Relaxed point defects in AgBa3SbO6 (R-3c)

Each is one defect in a periodic cell, named by the atoms that it adds and removes. Nearby atoms may have rearranged, and its site needn't be the most stable one. Unless it was free, the lattice is the bulk crystal's, which may come from another functional.

O in place of one Sb atom (Ag6Ba18O37Sb5, charge -5), loosely relaxed in r2SCAN:
66
Lattice="5.1048 -8.8418 0 -5.1048 -8.8418 0 0 0 -12.3135" pbc="T T T"
O -1.023 -12.989 -11.431
O 1.604 -12.039 -11.384
O -0.535 -10.213 -11.411
Ba -3.427 -11.327 -11.344
Ba 2.121 -8.943 -11.286
Ba 1.366 -14.987 -11.24
Ag 0.069 -5.836 -11.207
O -0.783 -1.826 -11.005
O -3.096 -8.588 -10.856
O 3.912 -7.174 -10.856
Sb 0.009 -11.746 -10.27
Ag -0.001 -17.679 -9.788
O 0.92 -7.209 -9.257
O -1.618 -5.964 -9.279
O 0.726 -4.397 -9.303
Ba 3.29 -11.958 -9.162
Ba -1.816 -14.439 -9.125
O 0.635 -13.249 -9.053
O -1.621 -11.533 -9.093
O 1.003 -10.45 -9.063
Ba -1.409 -8.813 -9.121
Sb 0.007 -5.845 -8.111
O -0.678 -16.091 -7.304
O 4.177 -10.13 -7.35
O -3.423 -8.874 -7.347
Ba 1.552 -2.842 -7.26
Ag 0.031 -11.761 -7.183
Ba 1.843 -8.703 -7.215
Ba -3.336 -6.009 -7.183
O -0.7 -7.313 -6.899
O 1.629 -5.73 -6.924
O -0.891 -4.479 -6.946
Sb 0.027 -17.62 -6.198
O 0.919 -13.162 -5.296
O -1.629 -11.91 -5.34
O 0.745 -10.351 -5.313
O 0.808 -1.458 -5.176
Ba -1.564 -14.769 -5.066
O 3.444 -8.635 -5.101
Ag -0.029 -5.928 -5.056
Ba -1.829 -8.977 -5.041
O -4.127 -7.443 -5.027
Ba 3.421 -11.515 -4.929
Sb -0.015 -11.827 -4.119
O 1.626 -6.078 -3.179
O -0.758 -4.578 -3.238
Ba 1.624 -3.045 -3.171
Ba 1.574 -8.867 -3.128
O -0.918 -7.333 -3.122
Ba -3.319 -5.797 -3.09
O -0.756 -13.304 -2.987
O -0.885 -10.453 -2.991
O 1.563 -11.773 -2.907
O -0.784 -1.738 -2.716
Sb 0.009 -5.932 -1.99
Ag -0.046 -0.217 -1.708
O -3.494 -10.184 -1.407
O 3.193 -8.523 -1.323
O 0.749 -16.064 -1.246
Ag -0.099 -11.707 -1.035
Ba 3.365 -6.006 -0.905
O 0.885 -4.494 -0.885
Ba -1.729 -8.58 -0.799
O 0.74 -7.319 -0.763
O -1.634 -5.784 -0.819
Ba -1.621 -3.094 -0.846

O in place of one Sb atom (Ag6Ba18O37Sb5, charge -7), loosely relaxed in r2SCAN:
66
Lattice="5.1048 -8.8418 0 -5.1048 -8.8418 0 0 0 -12.3135" pbc="T T T"
O -0.719 -13.028 -11.599
O -0.438 -10.224 -11.476
Ba 1.459 -14.83 -11.378
O 1.807 -11.962 -11.41
Ba 1.83 -3.239 -11.419
Ba 1.979 -8.628 -11.286
Ag -0.27 -5.939 -11.251
O 1.904 -5.922 -11.267
O -2.767 -8.302 -11.005
O -0.49 -2.298 -11.023
O -0.817 -16.167 -10.868
Ag -4.774 -9.204 -10.804
Sb 0.148 -11.741 -10.358
Ba -1.779 -14.582 -9.251
O -1.585 -6.003 -9.254
O -1.541 -11.638 -9.213
Ba -1.423 -8.9 -9.165
Ba -1.751 -3.144 -9.171
O 0.726 -13.254 -9.119
O 1.049 -10.448 -9.086
O 0.897 -7.364 -9.052
O 0.722 -4.398 -9.079
Sb 0.013 -5.917 -8.059
O -0.717 -16.226 -7.252
Ag 0.029 -11.855 -7.293
O 4.169 -10.254 -7.268
O -3.42 -9.014 -7.291
Ba -3.38 -6.126 -7.296
Ba 1.61 -2.877 -7.272
Ba 1.863 -8.776 -7.171
O -0.773 -7.387 -6.883
O 1.636 -5.787 -6.861
O -0.995 -4.596 -6.893
Sb 0.022 -0.042 -6.155
O 0.945 -13.188 -5.4
O -1.584 -11.938 -5.449
O 0.753 -10.381 -5.384
Ba -1.538 -14.852 -5.096
Ba 3.388 -11.673 -5.101
Ba -1.825 -8.995 -5.081
O -4.11 -7.514 -5.05
Ag -0.029 -5.962 -5.087
O 0.739 -1.562 -5.052
O 3.487 -8.755 -4.992
Sb 0.009 -11.847 -4.222
O -1.031 -7.283 -3.263
O 1.62 -6.185 -3.326
O -0.717 -4.483 -3.326
Ba -3.272 -5.761 -3.177
Ba 1.798 -3.178 -3.22
O -0.757 -13.295 -3.104
O -0.868 -10.486 -3.076
Ba 1.531 -8.903 -3.124
O 1.619 -11.764 -3.031
Sb -0.004 -5.97 -2.099
Ag -4.997 -8.925 -1.489
O 0.735 -15.688 -1.371
O -3.616 -10.594 -1.3
O 3.037 -9.237 -1.263
O 0.97 -4.557 -1.199
Ag 0.127 -11.786 -1.107
O 0.617 -7.525 -1.066
Ba 3.372 -6.165 -0.973
Ba -1.426 -2.887 -0.956
Ba -1.824 -8.782 -0.949
O -1.591 -5.726 -0.918

O in place of one Sb atom (Ag6Ba18O37Sb5, charge +2, atomic moments summing to 0.9 μB), loosely relaxed in r2SCAN:
66
Lattice="5.1048 -8.8418 0 -5.1048 -8.8418 0 0 0 -12.3135" pbc="T T T"
O 4.435 -8.538 -12.302
O -0.969 -13.225 -11.488
O 1.612 -11.963 -11.468
O -0.771 -10.36 -11.424
O 4.042 -7.536 -11.413
Ba 1.543 -14.931 -11.313
Ba -3.393 -11.565 -11.295
Ag 0.036 -5.877 -11.265
Ba 1.651 -9.04 -11.195
O -3.529 -8.771 -10.516
O -0.753 -1.492 -10.539
Sb -0.048 -11.898 -10.312
O 0.703 -4.448 -9.372
O 0.937 -7.293 -9.334
O -1.633 -6.077 -9.342
Ba 3.28 -5.792 -9.253
O 0.665 -13.426 -9.203
Ba 3.191 -12.106 -9.159
O -1.679 -11.787 -9.128
O 0.874 -10.572 -9.07
Ba -1.411 -8.917 -9.098
Ag 0.298 -0.552 -9.131
Sb 0.006 -5.911 -8.184
O 4.274 -10.131 -7.456
O -3.569 -8.918 -7.394
O -0.702 -16.126 -7.276
Ag 0.019 -11.806 -7.216
Ba 1.753 -8.724 -7.188
Ba -3.334 -6.012 -7.223
Ba 1.585 -3.021 -7.193
O -0.69 -7.364 -6.973
O 1.659 -5.76 -7.035
O -0.899 -4.549 -6.987
Sb 5.033 -8.762 -6.15
O 0.963 -13.038 -5.362
O -1.595 -11.837 -5.338
O 0.717 -10.202 -5.254
Ba -1.564 -14.688 -5.127
Ba 3.348 -11.633 -5.107
Ba -1.708 -8.933 -5.113
Ag 0.013 -5.868 -5.095
O 3.416 -8.748 -5.042
O -4.252 -7.505 -4.858
O 0.698 -1.328 -4.885
Sb 0.033 -11.718 -4.136
Ag -4.475 -8.821 -3.159
O -0.924 -7.25 -3.173
O 1.629 -6.04 -3.195
Ba -3.203 -5.575 -3.176
O -0.684 -4.394 -3.19
Ba 1.83 -3.208 -3.197
Ba 1.531 -8.792 -3.067
O -0.646 -13.217 -3.007
O 1.696 -11.579 -2.965
O -0.908 -10.399 -2.938
Sb -0.009 -5.891 -1.995
O 0.795 -16.243 -1.778
O -4.245 -10.2 -1.741
Ba 3.391 -5.918 -1.162
Ag 0.106 -11.661 -1.057
Ba -1.901 -8.72 -1.024
Ba -1.435 -2.876 -0.988
O 3.427 -8.784 -0.916
O 0.941 -4.504 -0.869
O 0.664 -7.381 -0.828
O -1.657 -5.714 -0.844

O in place of one Sb atom (Ag6Ba18O37Sb5, charge -2, atomic moments summing to 0.9 μB), loosely relaxed in r2SCAN:
66
Lattice="5.1048 -8.8418 0 -5.1048 -8.8418 0 0 0 -12.3135" pbc="T T T"
O -0.67 -10.434 -11.551
O 4.329 -8.85 -11.612
O 1.684 -12.026 -11.461
Ba 1.692 -9.016 -11.473
O -0.948 -13.242 -11.446
Ba 1.554 -14.944 -11.323
Ba -3.366 -11.388 -11.313
Ag 0.045 -5.789 -11.28
O -3.033 -8.637 -10.907
O 4.027 -7.625 -10.866
O 4.251 -10.045 -10.747
Sb 0.028 -11.881 -10.348
O 0.957 -7.202 -9.374
O 0.706 -4.352 -9.368
O -1.596 -5.987 -9.34
Ba -1.791 -14.571 -9.207
Ba 3.292 -11.954 -9.19
O 0.971 -10.496 -9.2
Ba -1.343 -8.891 -9.153
Ag -4.561 -8.671 -9.229
O 0.716 -13.33 -9.126
O -1.592 -11.686 -9.149
Sb 0.025 -5.859 -8.193
O -0.651 -16.219 -7.375
Ag 0 -11.803 -7.262
O 4.191 -10.212 -7.312
Ba 1.859 -8.741 -7.287
O -3.408 -8.999 -7.242
Ba -3.32 -6.057 -7.214
Ba 1.549 -2.897 -7.214
O 1.678 -5.721 -7.052
O -0.639 -7.335 -6.983
O -0.905 -4.521 -6.998
Sb 5.097 -8.851 -6.114
O 0.871 -13.163 -5.384
O -1.664 -11.933 -5.366
O 0.683 -10.352 -5.409
Ba -1.545 -14.78 -5.143
Ba 3.334 -11.611 -5.103
Ba -1.821 -8.946 -5.107
O 3.4 -8.675 -5.081
Ag -0.017 -5.874 -5.117
O -4.174 -7.465 -5.033
O 0.68 -1.516 -5.006
Sb -0.038 -11.812 -4.198
Ba 1.406 -8.801 -3.279
O -0.968 -7.205 -3.223
O 1.616 -6.009 -3.24
Ba -3.294 -5.725 -3.194
O -0.708 -4.391 -3.205
Ba 1.754 -3.103 -3.178
O -0.945 -10.435 -3.053
O -0.766 -13.271 -3.007
O 1.581 -11.738 -3.034
Sb -0.004 -5.888 -2.035
Ag 4.848 -8.778 -1.75
O 2.917 -9.432 -1.512
O 0.812 -15.906 -1.36
O -4.013 -10.366 -1.325
Ag 0.013 -11.694 -1.133
Ba 3.36 -5.973 -1.051
Ba -1.961 -8.67 -1.007
Ba -1.543 -2.976 -1.013
O 0.701 -7.368 -0.909
O -1.614 -5.746 -0.861
O 0.959 -4.548 -0.87

O in place of one Sb atom (Ag6Ba18O37Sb5, charge -4, atomic moments summing to 0.9 μB), loosely relaxed in r2SCAN:
66
Lattice="5.1048 -8.8418 0 -5.1048 -8.8418 0 0 0 -12.3135" pbc="T T T"
O -0.921 -12.992 -11.428
Ba -3.281 -11.568 -11.388
O -0.609 -10.177 -11.36
Ba 1.44 -14.793 -11.256
O 1.636 -11.869 -11.339
Ba 1.821 -8.855 -11.267
Ag -0.022 -5.793 -11.211
O -0.612 -2.053 -11.02
Ag 4.961 -8.927 -10.87
O 4.073 -7.081 -10.874
O -3.185 -8.499 -10.849
Sb 0.023 -11.701 -10.226
O 0.944 -7.219 -9.271
O -1.606 -5.972 -9.287
O 0.751 -4.413 -9.315
Ba -1.768 -14.447 -9.06
Ba 3.299 -11.918 -9.09
O -1.624 -11.558 -9.081
Ba -1.497 -8.804 -9.073
O 0.675 -13.207 -9.036
O 0.971 -10.389 -9.024
Sb 0.027 -5.85 -8.12
O -0.672 -16.073 -7.268
O 4.154 -10.141 -7.305
O -3.408 -8.886 -7.305
Ba 1.835 -8.694 -7.153
Ba -3.327 -6.009 -7.152
Ba 1.54 -2.839 -7.234
Ag 0.035 -11.761 -7.145
O -0.885 -4.489 -6.964
O -0.678 -7.32 -6.914
O 1.639 -5.724 -6.928
Sb 0.026 -17.622 -6.184
O 0.929 -13.156 -5.275
O -1.626 -11.914 -5.321
O 0.734 -10.345 -5.274
O 3.454 -8.629 -5.061
Ag -0.07 -5.918 -5.062
O 0.801 -1.462 -5.148
Ba -1.573 -14.771 -5.044
Ba -1.824 -8.988 -5.025
O -4.12 -7.449 -5.004
Ba 3.411 -11.517 -4.935
Sb -0.018 -11.833 -4.095
O 1.635 -6.116 -3.162
O -0.746 -4.588 -3.243
Ba 1.625 -3.041 -3.168
Ba 1.602 -8.891 -3.09
O -0.913 -7.346 -3.109
Ba -3.325 -5.813 -3.094
O -0.746 -13.323 -2.97
O 1.557 -11.772 -2.877
O -0.903 -10.473 -2.949
O -0.796 -1.726 -2.713
Sb 0.018 -5.945 -1.997
Ag -0.054 -0.228 -1.677
O -3.532 -10.236 -1.337
O 0.77 -16.084 -1.202
O 3.181 -8.559 -1.198
Ag -0.089 -11.677 -1.018
Ba 3.394 -6.004 -0.957
O 0.916 -4.525 -0.896
Ba -1.645 -3.104 -0.868
Ba -1.78 -8.578 -0.842
O -1.628 -5.775 -0.826
O 0.703 -7.327 -0.733

O in place of one Sb atom (Ag6Ba18O37Sb5, charge -6, atomic moments summing to 0.9 μB), loosely relaxed in r2SCAN:
66
Lattice="5.1048 -8.8418 0 -5.1048 -8.8418 0 0 0 -12.3135" pbc="T T T"
O -0.959 -13.018 -11.433
O 1.628 -11.943 -11.361
O -0.59 -10.218 -11.367
Ba 1.424 -14.794 -11.32
Ba -3.364 -11.572 -11.322
Ba 1.954 -8.921 -11.196
Ag -0.05 -5.844 -11.195
O -2.944 -8.314 -10.89
O 3.822 -7.123 -10.89
O -0.713 -2.014 -10.949
Ag -5.038 -8.872 -10.686
Sb 0.017 -11.739 -10.252
O 0.764 -4.43 -9.282
O 0.927 -7.235 -9.196
O -1.592 -5.943 -9.245
Ba -1.773 -14.473 -9.092
O 0.661 -13.248 -9.054
Ba 3.289 -11.94 -9.106
O -1.614 -11.572 -9.07
Ba -1.456 -8.806 -9.105
O 0.976 -10.452 -9.005
Sb 0.028 -5.846 -8.082
O -0.665 -16.059 -7.274
O 4.153 -10.13 -7.307
O -3.408 -8.859 -7.336
Ag 0.023 -11.76 -7.168
Ba 1.834 -8.709 -7.153
Ba -3.334 -6.006 -7.186
Ba 1.548 -2.827 -7.243
O -0.69 -7.307 -6.872
O 1.646 -5.721 -6.892
O -0.867 -4.475 -6.933
Sb 0.033 -17.609 -6.2
O 0.886 -13.145 -5.312
O -1.643 -11.887 -5.334
O 0.73 -10.329 -5.288
O -4.265 -10.28 -5.19
O 3.455 -8.599 -5.089
Ba -1.565 -14.766 -5.029
Ba 3.416 -11.525 -4.97
Ba -1.826 -8.965 -5.029
O -4.113 -7.428 -5.026
Ag -0.015 -5.946 -5.027
Sb -0.034 -11.812 -4.112
O -0.707 -4.588 -3.257
Ba 1.637 -8.914 -3.055
O -0.942 -7.332 -3.101
O 1.632 -6.164 -3.139
Ba -3.294 -5.75 -3.103
Ba 1.604 -3.013 -3.123
O -0.777 -13.287 -2.986
O -0.901 -10.442 -2.974
O 1.551 -11.777 -2.915
O -0.781 -1.703 -2.91
Sb 0.001 -5.944 -1.968
Ag -0.01 -0.092 -1.893
O 0.742 -15.888 -1.284
O -3.538 -10.392 -1.191
O 3.074 -8.841 -1.084
Ag -0.131 -11.745 -1.028
Ba -1.826 -8.632 -0.853
Ba 3.37 -6.137 -0.923
O 0.926 -4.547 -0.881
Ba -1.552 -2.916 -0.895
O -1.644 -5.701 -0.836
O 0.652 -7.333 -0.702

Ag in place of one O atom (Ag7Ba18O35Sb6, charge +1), loosely relaxed in r2SCAN:
66
Lattice="5.1048 -8.8418 0 -5.1048 -8.8418 0 0 0 -12.3135" pbc="T T T"
O -0.897 -13.045 -11.578
O 1.663 -11.905 -11.359
Ba -3.337 -11.597 -11.407
O -0.666 -10.238 -11.432
Ba 1.776 -8.962 -11.272
Ag -0.143 -5.882 -11.283
Ba 1.504 -14.736 -11.23
O -3.474 -8.703 -11.162
O 4.153 -7.442 -11.169
O -0.698 -1.473 -11.128
Sb -0.017 -11.752 -10.279
Ba 2.994 -5.514 -9.669
O 0.855 -7.25 -9.426
O 0.604 -4.385 -9.398
O -1.687 -6.003 -9.277
Ag 0.285 -0.585 -9.283
Ba 3.278 -11.964 -9.196
O -1.722 -11.639 -9.21
Ba -1.541 -8.824 -9.243
O 0.568 -13.299 -9.097
O 0.876 -10.459 -9.032
Sb 0.01 -5.913 -8.196
Ag -0.617 -16.118 -8.073
O -3.438 -9.095 -7.307
Ag -0.055 -12 -7.2
O 4.182 -10.283 -7.25
Ba 1.683 -8.814 -7.153
O 1.73 -5.808 -7.16
Ba 1.593 -3.016 -7.155
O -0.664 -7.391 -6.998
Ba -3.149 -5.945 -7.023
O -0.838 -4.568 -6.947
Sb 0.047 -0.102 -6.081
O -1.591 -11.928 -5.315
O 0.989 -13.124 -5.241
O 0.724 -10.299 -5.221
Ba -1.571 -14.728 -5.114
Ba -1.744 -8.995 -5.099
Ag 0.026 -5.921 -5.099
Ba 3.341 -11.669 -5.045
O 3.485 -8.696 -4.984
O -4.153 -7.499 -5.007
O 0.736 -1.521 -4.915
Sb 0.006 -11.792 -4.095
O 1.601 -6.014 -3.269
O -0.955 -7.226 -3.205
O -0.727 -4.391 -3.16
Ba -3.318 -11.926 -3.053
Ag -0.022 -17.633 -3.044
Ba 1.772 -14.59 -3.018
O -0.727 -13.301 -2.993
Ba 1.544 -8.844 -3.046
O 1.607 -11.664 -2.875
O -0.956 -10.454 -2.932
Sb -0.005 -5.886 -2.033
O 0.691 -16.178 -1.176
O -4.206 -10.159 -1.182
O 3.453 -8.973 -1.158
Ba 3.339 -6.018 -1.105
Ag -0.002 -11.738 -1.039
Ba -1.773 -8.691 -1.017
Ba -1.583 -2.95 -0.988
O 0.72 -7.372 -0.895
O 0.961 -4.554 -0.875
O -1.627 -5.769 -0.83
Sb -0.021 -17.643 -0.001

Ag in place of one O atom (Ag7Ba18O35Sb6, charge +3), loosely relaxed in r2SCAN:
66
Lattice="5.1048 -8.8418 0 -5.1048 -8.8418 0 0 0 -12.3135" pbc="T T T"
O -0.854 -13.062 -11.597
O 1.696 -11.956 -11.365
Ba -3.332 -11.561 -11.378
O -0.644 -10.263 -11.434
Ba 1.748 -8.999 -11.315
Ag -0.115 -5.895 -11.279
Ba 1.573 -14.743 -11.223
O -3.434 -8.74 -11.167
O -0.669 -1.458 -11.121
O 4.252 -7.55 -10.986
Sb 0.012 -11.784 -10.289
Ba 3.024 -5.521 -9.801
O 0.885 -7.296 -9.419
O 0.663 -4.421 -9.384
Ba -1.61 -8.837 -9.285
Ag 4.614 -8.824 -9.314
O -1.64 -6.012 -9.251
Ba -1.76 -3.154 -9.261
O -1.691 -11.649 -9.22
O 0.554 -13.356 -9.08
O 0.934 -10.528 -9.084
Sb 0.076 -5.948 -8.202
O 4.32 -10.02 -7.56
Ag 3.736 -7.113 -7.549
Ag -0.173 -12.298 -7.192
Ba 1.472 -9.023 -7.188
O -3.437 -8.803 -7.244
O 1.921 -5.853 -7.188
Ba 1.662 -3.029 -7.226
Ba -3.174 -6.002 -7.084
O -0.616 -7.373 -6.974
O -0.726 -4.582 -6.949
Sb -4.977 -8.996 -6.066
O -1.551 -11.944 -5.308
O 3.449 -8.628 -5.341
O 1.003 -13.164 -5.2
O 0.748 -10.31 -5.179
Ba 3.34 -11.733 -5.065
Ag 0.02 -5.906 -5.076
Ba -1.695 -8.953 -5.04
O 0.693 -1.647 -5.017
Ba -1.556 -14.674 -4.887
O -4.266 -7.534 -4.929
Sb 0.044 -11.787 -4.067
O -0.911 -7.213 -3.201
O 1.641 -5.998 -3.224
O -0.698 -4.387 -3.164
Ag 0.059 -17.516 -3.009
Ba -3.303 -11.902 -3.026
Ba 1.581 -8.83 -3.048
Ba -3.281 -5.718 -2.969
O -0.697 -13.259 -2.91
O 1.669 -11.656 -2.887
O -0.92 -10.438 -2.931
Sb 0.026 -5.872 -2.012
O -4.173 -10.135 -1.236
O 3.521 -8.899 -1.165
O 0.699 -16.124 -1.09
Ba 3.356 -6.01 -1.059
Ag 0.044 -11.703 -1.031
Ba -1.716 -8.689 -1.01
Ba -1.552 -2.941 -0.989
O 0.756 -7.367 -0.889
O 0.984 -4.538 -0.855
O -1.592 -5.758 -0.82
Sb -5.054 -8.828 -0.006

Ag in place of one O atom (Ag7Ba18O35Sb6, charge -1), loosely relaxed in r2SCAN:
66
Lattice="5.1048 -8.8418 0 -5.1048 -8.8418 0 0 0 -12.3135" pbc="T T T"
O -0.853 -13.009 -11.617
O -0.693 -10.197 -11.471
O 1.668 -11.821 -11.41
Ba -3.366 -11.554 -11.368
Ba 1.799 -8.926 -11.26
O 4.092 -7.414 -11.32
O -3.496 -8.7 -11.171
Ag -0.197 -5.866 -11.24
O -0.702 -1.46 -11.16
Ba 1.44 -14.761 -11.138
Sb -0.008 -11.691 -10.311
Ba 2.977 -5.517 -9.777
O 0.832 -7.215 -9.438
O 0.566 -4.372 -9.363
O -1.714 -11.633 -9.254
Ba 3.262 -11.962 -9.18
Ba -1.583 -8.811 -9.229
O -1.706 -6.004 -9.229
Ag 0.125 -0.429 -9.23
O 0.661 -13.161 -9.134
O 0.857 -10.363 -9.084
Sb 0.006 -5.913 -8.164
Ag -0.65 -15.945 -7.986
O 4.153 -10.359 -7.298
O -3.281 -9.193 -7.299
Ag -0.054 -12.113 -7.219
Ba 1.745 -8.807 -7.161
Ba 1.585 -2.992 -7.174
O 1.714 -5.813 -7.129
O -0.635 -7.418 -6.989
Ba -3.13 -6.054 -6.936
O -0.864 -4.604 -6.901
Sb -5.05 -8.899 -6.064
O -1.588 -11.987 -5.324
O 0.721 -10.348 -5.268
O 1.005 -13.162 -5.234
Ba -1.551 -14.798 -5.094
Ba 3.35 -11.641 -5.065
Ba -1.729 -9.014 -5.114
Ag 0.041 -5.916 -5.077
O 0.72 -1.583 -4.945
O 3.367 -8.784 -4.797
O -3.891 -7.515 -4.713
Sb 0.013 -11.818 -4.122
O 1.622 -5.976 -3.252
O -0.9 -7.21 -3.168
Ag -0.024 -17.586 -3.081
Ba -3.316 -11.91 -3.074
O -0.711 -4.377 -3.122
O -0.711 -13.312 -3.006
O -0.958 -10.476 -2.953
Ba 1.506 -8.866 -3.029
Ba -3.289 -5.725 -2.97
O 1.604 -11.653 -2.888
Sb 0.027 -5.867 -2
O 0.731 -16.156 -1.152
O -4.178 -10.154 -1.195
O 3.456 -9.005 -1.195
Ag 0.008 -11.711 -1.062
Ba 3.369 -6.003 -1.141
Ba -1.793 -8.667 -1.037
Ba -1.581 -2.931 -0.994
O 0.762 -7.342 -0.867
O 0.992 -4.522 -0.859
O -1.592 -5.765 -0.779
Sb -0.024 -17.638 -0.034

Ag in place of one O atom (Ag7Ba18O35Sb6, charge +2, atomic moments summing to 0.6 μB), loosely relaxed in r2SCAN:
66
Lattice="5.1048 -8.8418 0 -5.1048 -8.8418 0 0 0 -12.3135" pbc="T T T"
Sb -5.087 -8.819 -12.245
O -0.875 -13.08 -11.51
Ba -3.223 -11.668 -11.528
O -0.658 -10.257 -11.452
O 1.672 -11.879 -11.353
Ba 1.535 -14.693 -11.26
Ba 1.76 -8.927 -11.252
Ag -0.064 -5.845 -11.285
O -3.411 -8.672 -11.176
O -0.566 -1.522 -11.058
O 4.204 -7.499 -10.953
Sb -0.001 -11.734 -10.259
Ba 3.068 -5.446 -9.453
O 0.882 -7.198 -9.391
Ag -4.387 -9.935 -9.306
Ba -1.478 -8.773 -9.285
O -1.674 -5.962 -9.331
O 0.647 -4.345 -9.343
Ba 3.278 -11.936 -9.207
O -1.712 -11.591 -9.177
O 0.589 -13.249 -9.054
O 0.878 -10.41 -9.035
Ag 4.439 -7.864 -8.715
Sb -0.022 -5.872 -8.189
O -3.546 -9.085 -7.413
O 4.04 -10.131 -7.302
Ag -0.052 -11.836 -7.17
Ba -3.283 -5.913 -7.152
Ba 1.609 -8.742 -7.099
O 1.671 -5.81 -7.064
Ba 1.594 -3.068 -7.053
O -0.755 -7.35 -7.025
O -0.911 -4.535 -6.968
Sb -0.009 -0.086 -6.105
O -1.622 -11.917 -5.275
O 0.938 -13.128 -5.24
O 0.691 -10.293 -5.214
Ba -1.574 -14.718 -5.078
Ba 3.286 -11.681 -5.064
Ba -1.772 -8.965 -5.103
O -4.207 -7.454 -5.141
Ag -0.015 -5.905 -5.102
O 3.468 -8.635 -4.989
O 0.689 -1.497 -4.957
Sb -0.013 -11.789 -4.07
O -0.951 -7.232 -3.229
O 1.621 -6.022 -3.24
O -0.723 -4.394 -3.188
Ba 1.765 -3.08 -3.056
Ag -0.019 -17.641 -3.013
Ba 1.767 -14.586 -3.029
Ba 1.543 -8.849 -3.015
O -0.741 -13.292 -2.95
O 1.61 -11.67 -2.876
O -0.963 -10.442 -2.922
Sb -0.009 -5.891 -2.049
O -4.209 -10.137 -1.193
O 0.636 -16.166 -1.129
Ag 0.042 -11.752 -1.017
O 3.454 -8.956 -1.025
Ba -1.76 -8.678 -1.028
Ba 3.324 -6.037 -1.046
Ba -1.554 -2.942 -0.973
O 0.707 -7.369 -0.888
O -1.633 -5.759 -0.858
O 0.94 -4.556 -0.885

Ag in place of one Ba atom (Ag7Ba17O36Sb6, charge -1), loosely relaxed in r2SCAN:
66
Lattice="5.1048 -8.8418 0 -5.1048 -8.8418 0 0 0 -12.3135" pbc="T T T"
O -0.981 -13.049 -11.45
O 1.548 -11.844 -11.503
Ba 1.57 -14.723 -11.336
Ba 1.718 -8.947 -11.281
Ag 0 -5.779 -11.311
Ba -3.31 -11.586 -11.203
O -0.803 -10.186 -11.166
O -3.534 -8.647 -11.248
O 4.089 -7.454 -11.224
O -0.746 -1.493 -11.186
Sb -0.005 -11.774 -10.205
O -1.557 -5.86 -9.53
O 1.045 -7.168 -9.428
O 0.784 -4.35 -9.289
Ba -1.725 -3.026 -9.257
Ba -1.729 -14.657 -9.224
O 0.781 -13.331 -9.189
Ag -3.806 -8.84 -9.236
Ag -1.044 -8.839 -9.242
O 1.045 -10.514 -9.049
O -1.556 -11.819 -8.947
Sb -0.005 -5.905 -8.274
O -0.743 -16.185 -7.29
O 4.091 -10.228 -7.254
O -0.802 -7.494 -7.315
Ba -3.307 -6.097 -7.273
Ag -0.002 -11.912 -7.167
O -3.531 -9.033 -7.225
Ba 1.717 -8.736 -7.197
Ba 1.567 -2.953 -7.148
O 1.546 -5.838 -6.973
O -0.981 -4.633 -7.025
Sb 5.003 -8.845 -6.147
O 0.86 -13.124 -5.322
O -1.709 -11.889 -5.184
O 0.636 -10.287 -5.246
Ba -1.799 -8.983 -5.196
Ag -0.038 -5.89 -5.157
Ba -1.591 -14.733 -5.133
Ba 3.29 -11.692 -5.148
O 3.391 -8.675 -4.966
O -4.21 -7.495 -5.005
O 0.628 -1.471 -4.938
Sb -0.033 -11.784 -4.085
O -0.93 -7.221 -3.32
O 1.629 -5.998 -3.194
O -0.701 -4.386 -3.233
Ba 1.732 -14.63 -3.123
Ag -5.066 -8.839 -3.082
Ba 1.532 -8.837 -3.084
O 1.628 -11.679 -2.966
Ba 1.733 -3.05 -3.035
O -0.7 -13.291 -2.932
O -0.931 -10.457 -2.844
Sb -0.034 -5.892 -2.078
O 0.63 -16.209 -1.222
O -4.207 -10.184 -1.156
O 3.392 -9.005 -1.202
Ag -0.034 -11.78 -1.004
Ba -1.801 -8.694 -0.967
Ba 3.294 -5.986 -1.019
O -1.71 -5.791 -0.98
Ba -1.585 -2.951 -1.025
O 0.636 -7.392 -0.918
O 0.863 -4.557 -0.84
Sb 5.002 -8.836 -0.018

Ag in place of one Sb atom (Ag7Ba18O36Sb5, charge -4), loosely relaxed in r2SCAN:
66
Lattice="5.1048 -8.8418 0 -5.1048 -8.8418 0 0 0 -12.3135" pbc="T T T"
Ag -0.002 -0.002 -12.311
O -0.983 -13.093 -11.481
O 1.621 -11.981 -11.481
O -0.643 -10.28 -11.473
Ba 1.456 -14.862 -11.349
Ba -3.395 -11.513 -11.346
Ba 1.934 -8.996 -11.348
Ag 0.004 -5.895 -11.229
O -3.138 -8.552 -10.901
O 3.861 -7.277 -10.905
O -0.737 -1.866 -10.903
Sb -0.001 -11.789 -10.341
Ag 5.097 -8.848 -9.512
O 0.903 -7.253 -9.286
O -1.629 -5.999 -9.284
O 0.722 -4.431 -9.281
Ba -1.821 -14.509 -9.184
Ba 3.263 -12.01 -9.185
Ba -1.451 -8.856 -9.187
O 0.655 -13.29 -9.133
O -1.625 -11.612 -9.13
O 0.966 -10.476 -9.126
Sb 0 -5.897 -8.125
O -0.709 -16.184 -7.297
Ag -0.001 -11.795 -7.259
O 4.168 -10.205 -7.305
O -3.452 -8.974 -7.297
Ba 1.826 -8.734 -7.238
Ba -3.37 -6.062 -7.237
Ba 1.546 -2.895 -7.239
O -0.71 -7.37 -6.94
O 1.627 -5.78 -6.933
O -0.917 -4.549 -6.932
Sb 0.001 -0.002 -6.157
O 0.918 -13.136 -5.38
O -1.627 -11.905 -5.38
O 0.711 -10.316 -5.374
Ba -1.548 -14.79 -5.073
Ba 3.374 -11.622 -5.079
Ba -1.827 -8.95 -5.076
Ag 0 -5.891 -5.054
O 3.452 -8.711 -5.019
O -4.17 -7.479 -5.011
O 0.71 -1.501 -5.016
Sb -0.001 -11.788 -4.189
O -0.967 -7.209 -3.186
O 1.625 -6.073 -3.183
O -0.658 -4.396 -3.18
Ba 1.451 -8.827 -3.13
Ba -3.265 -5.68 -3.127
Ba 1.818 -3.176 -3.129
O -0.722 -13.253 -3.033
O 1.629 -11.686 -3.03
O -0.903 -10.432 -3.026
Ag -5.094 -8.832 -2.797
Sb 0.001 -5.897 -1.972
O 0.738 -15.819 -1.407
O -3.862 -10.407 -1.409
O 3.138 -9.133 -1.412
Ag -0.005 -11.788 -1.083
Ba -1.936 -8.689 -0.961
Ba 3.396 -6.169 -0.969
Ba -1.454 -2.823 -0.962
O 0.644 -7.406 -0.84
O -1.621 -5.704 -0.832
O 0.984 -4.593 -0.832
